Relaxed structures from a DFT study of a free-standing (101) film of 5 cation layers cut from tetragonal (P42/nmc) ZrO2; indexed on a 3.6 × 3.6 × 5.2 Å cell, with 3 HCl taken up on each face per 45 Å² cell

They can include metastable forms, forms that only their symmetry keeps from distorting, and reference structures, such as a clean host or a free molecule. Many lattices were held, and may come from another functional. Learned potentials proposed many of the starting structures, and made any amorphous part.

A film (6 Cl, 6 H, 40 O and 20 Zr atoms), relaxed in r2SCAN+rVV10:
72
Lattice="7.1895 0 0 3.5947 6.3247 0 0 0 31.5" pbc="T T F"
Cl 1.317 1.76 6.995
Cl 3.837 4.113 7.108
H 6.478 1.877 7.19
H 5.03 2.549 7.278
O 5.579 1.775 7.585
H 10.683 6.223 7.918
Cl 7.14 6.01 8.046
O 7.08 0.034 8.884
O 8.941 3.563 9.325
Zr 1.752 1.386 9.418
O 5.45 3.53 9.568
Zr 3.591 4.336 9.693
Zr 5.468 1.383 9.784
Zr 7.212 4.395 9.979
O 3.551 2.009 10.088
O 7.295 2.081 10.453
O 5.534 5.935 10.603
O 8.801 5.838 10.663
O 3.572 4.305 11.749
O 7.162 4.326 11.985
O 5.372 1.693 12.1
O 1.848 1.624 12.351
Zr 5.426 5.73 12.663
Zr 8.98 5.659 12.727
Zr 7.217 2.403 12.81
Zr 3.615 2.517 12.856
O 7.174 0.17 13.263
O 3.636 0.183 13.384
O 5.296 3.85 13.677
O 9.044 3.827 13.683
O 7.172 2.326 14.837
O 3.592 2.34 14.896
O 5.385 5.986 15.187
O 9.016 5.961 15.178
Zr 5.392 3.69 15.713
Zr 9.008 3.687 15.733
Zr 3.612 0.448 15.773
Zr 7.194 0.474 15.832
O 7.202 4.501 16.302
O 3.602 4.5 16.378
O 5.414 1.812 16.644
O 1.757 1.821 16.673
O 3.634 0.306 17.825
O 7.129 0.316 17.868
O 5.433 3.959 18.167
O 8.969 3.988 18.214
Zr 1.803 1.727 18.7
Zr 5.41 1.667 18.673
Zr 3.626 4.742 18.834
Zr 7.186 4.805 18.823
O 3.618 2.518 19.182
O 7.185 2.48 19.393
O 5.386 6.133 19.555
O 8.946 6.176 19.738
O 3.667 4.563 20.899
O 7.07 4.629 20.913
O 1.873 2.043 21.115
O 5.362 2.202 21.378
Zr 5.415 6.12 21.553
Zr 7.261 2.75 21.84
Zr 8.988 6.059 21.764
O 7.206 0.602 21.993
Zr 3.567 2.765 22.074
O 3.586 0.581 22.154
O 8.972 4.116 22.71
Cl 5.23 4.606 23.5
H 8.904 4.153 23.679
O 5.443 0.063 24.047
H 6.211 0.613 24.321
Cl 7.304 2.369 24.32
H 4.671 0.59 24.353
Cl 3.407 2.281 24.505

A film (6 Cl, 6 H, 40 O and 20 Zr atoms), relaxed in r2SCAN+rVV10:
72
Lattice="7.1895 0 0 3.5947 6.3247 0 0 0 31.5" pbc="T T F"
H 1.46 1.116 7.004
Cl 4.971 1.779 7.06
Cl 7.458 4.224 7.082
H 8.574 2.655 7.336
O 1.796 1.785 7.613
H 3.524 0.054 7.926
Cl 3.504 5.911 8.004
O 3.456 0.081 8.898
O 5.402 3.594 9.348
Zr 5.362 1.411 9.428
O 9.068 3.519 9.511
Zr 7.243 4.38 9.68
Zr 1.888 1.402 9.826
Zr 3.653 4.377 9.978
O 7.157 1.998 10.135
O 3.723 2.129 10.466
O 9.093 5.913 10.579
O 5.184 5.853 10.674
O 7.178 4.315 11.741
O 3.559 4.334 11.986
O 1.798 1.703 12.095
O 5.446 1.613 12.352
Zr 5.386 5.657 12.732
Zr 9.018 5.729 12.651
Zr 3.638 2.415 12.816
Zr 7.216 2.516 12.832
O 3.577 0.172 13.266
O 7.236 0.187 13.374
O 5.446 3.822 13.678
O 8.894 3.847 13.662
O 3.57 2.327 14.84
O 7.212 2.339 14.878
O 5.419 5.964 15.192
O 8.98 5.975 15.155
Zr 5.407 3.689 15.746
Zr 8.981 3.683 15.687
Zr 3.613 0.468 15.822
Zr 7.19 0.453 15.762
O 3.59 4.499 16.3
O 7.204 4.498 16.368
O 5.375 1.81 16.633
O 1.829 1.817 16.667
O 7.148 0.304 17.816
O 3.669 0.313 17.857
O 5.365 3.961 18.14
O 9.016 3.981 18.227
Zr 1.801 1.733 18.689
Zr 5.385 1.657 18.672
Zr 7.174 4.742 18.827
Zr 3.609 4.804 18.808
O 7.17 2.515 19.177
O 3.615 2.476 19.384
O 5.407 6.133 19.542
O 9.033 6.172 19.733
O 3.727 4.626 20.901
O 7.124 4.561 20.891
O 1.733 2.043 21.107
O 5.433 2.195 21.37
Zr 5.38 6.118 21.54
Zr 3.535 2.749 21.831
Zr 8.996 6.058 21.76
O 3.587 0.6 21.986
O 7.21 0.578 22.145
Zr 7.227 2.761 22.065
O 9.012 4.115 22.703
Cl 5.564 4.602 23.488
H 9.081 4.148 23.671
O 5.351 0.063 24.043
H 4.584 0.615 24.316
H 6.123 0.587 24.35
Cl 3.49 2.368 24.312
Cl 7.389 2.279 24.496

A film (6 Cl, 6 H, 40 O and 20 Zr atoms), relaxed in r2SCAN+rVV10:
72
Lattice="7.1895 0 0 3.5947 6.3247 0 0 0 31.5" pbc="T T F"
H 5.051 1.119 7.003
Cl 1.381 1.795 7.062
Cl 3.868 4.233 7.078
H 4.983 2.66 7.332
O 5.391 1.789 7.61
H 7.124 0.067 7.92
Cl 7.099 5.917 7.998
O 7.055 0.091 8.893
Zr 1.775 1.42 9.429
O 9.008 3.604 9.351
O 5.482 3.526 9.502
Zr 3.662 4.392 9.675
Zr 5.489 1.41 9.822
Zr 7.256 4.385 9.973
O 3.571 2.006 10.137
O 7.323 2.139 10.46
O 5.498 5.916 10.571
O 8.781 5.864 10.67
O 3.594 4.326 11.737
O 7.153 4.341 11.98
O 5.403 1.709 12.095
O 1.86 1.614 12.336
Zr 5.428 5.726 12.647
Zr 8.988 5.666 12.73
Zr 7.247 2.421 12.81
Zr 3.628 2.525 12.819
O 7.183 0.179 13.264
O 3.644 0.193 13.37
O 9.042 3.82 13.655
O 5.299 3.853 13.669
O 7.19 2.334 14.833
O 3.592 2.344 14.867
O 9.021 5.953 15.147
O 5.396 5.981 15.171
Zr 3.62 0.457 15.737
Zr 5.397 3.688 15.706
Zr 9.014 3.675 15.716
Zr 7.201 0.467 15.805
O 7.213 4.503 16.293
O 3.604 4.496 16.355
O 5.416 1.8 16.612
O 1.772 1.809 16.652
O 3.653 0.31 17.803
O 7.123 0.306 17.836
O 5.445 3.947 18.128
O 8.971 3.968 18.194
Zr 5.413 1.629 18.645
Zr 1.819 1.72 18.685
Zr 3.634 4.729 18.822
Zr 7.189 4.811 18.761
O 3.637 2.516 19.126
O 7.181 2.446 19.401
O 5.377 6.127 19.513
O 8.973 6.146 19.731
O 7.024 4.625 20.83
O 3.739 4.516 20.885
O 1.91 2.043 21.038
O 5.348 2.122 21.375
Zr 5.421 6.057 21.516
Zr 7.268 2.744 21.697
Zr 8.984 6.106 21.787
O 7.247 0.595 21.91
Zr 3.556 2.741 22.072
O 3.556 0.565 22.167
O 8.885 4.088 22.605
Cl 5.357 4.431 23.44
H 8.893 4.226 23.571
O 7.389 2.342 23.895
H 6.844 1.567 24.203
H 8.287 2.249 24.293
Cl 5.643 0.011 24.374
Cl 3.126 2.368 24.497

A film (6 Cl, 6 H, 40 O and 20 Zr atoms), relaxed in r2SCAN+rVV10:
72
Lattice="7.1895 0 0 3.5947 6.3247 0 0 0 31.5" pbc="T T F"
Cl 5.204 1.849 6.993
H 6.462 3.543 7.143
Cl 1.918 1.774 7.174
H 8.002 3.521 7.175
O 7.233 4.07 7.449
H 7.105 6.303 7.821
Cl 3.443 5.862 8.007
O 3.576 0.017 8.789
O 5.373 3.556 9.345
Zr 5.358 1.374 9.426
O 9.001 3.538 9.503
Zr 1.862 1.387 9.651
Zr 7.183 4.396 9.734
Zr 3.611 4.343 9.955
O 7.155 1.944 10.109
O 3.661 2.09 10.386
O 5.264 5.837 10.591
O 9.062 5.901 10.603
O 7.145 4.285 11.759
O 3.587 4.327 11.953
O 1.778 1.662 12.115
O 5.418 1.626 12.32
Zr 5.382 5.663 12.68
Zr 9.01 5.725 12.666
Zr 3.594 2.402 12.806
Zr 7.201 2.483 12.836
O 3.571 0.156 13.26
O 7.221 0.176 13.357
O 8.915 3.831 13.641
O 5.442 3.84 13.684
O 3.562 2.317 14.827
O 7.214 2.331 14.874
O 8.972 5.971 15.141
O 5.406 5.973 15.204
Zr 5.398 3.698 15.731
Zr 8.975 3.679 15.677
Zr 7.179 0.446 15.767
Zr 3.603 0.465 15.822
O 3.577 4.497 16.294
O 7.201 4.497 16.358
O 5.368 1.812 16.624
O 1.831 1.827 16.672
O 7.14 0.305 17.815
O 3.668 0.312 17.857
O 5.357 3.968 18.141
O 9.008 3.988 18.239
Zr 1.795 1.742 18.693
Zr 5.377 1.661 18.662
Zr 7.163 4.744 18.833
Zr 3.602 4.807 18.818
O 7.161 2.519 19.177
O 3.612 2.481 19.385
O 5.4 6.141 19.545
O 9.032 6.185 19.74
O 3.723 4.632 20.907
O 7.114 4.568 20.895
O 1.727 2.054 21.111
O 5.425 2.201 21.391
Zr 5.373 6.126 21.544
Zr 3.527 2.757 21.844
Zr 8.991 6.073 21.764
O 3.578 0.607 21.993
Zr 7.221 2.77 22.075
O 7.206 0.587 22.154
O 9.005 4.128 22.709
Cl 5.55 4.61 23.493
H 9.073 4.166 23.677
O 5.346 0.074 24.05
H 4.577 0.624 24.323
Cl 3.477 2.374 24.322
H 6.117 0.6 24.356
Cl 7.379 2.293 24.507
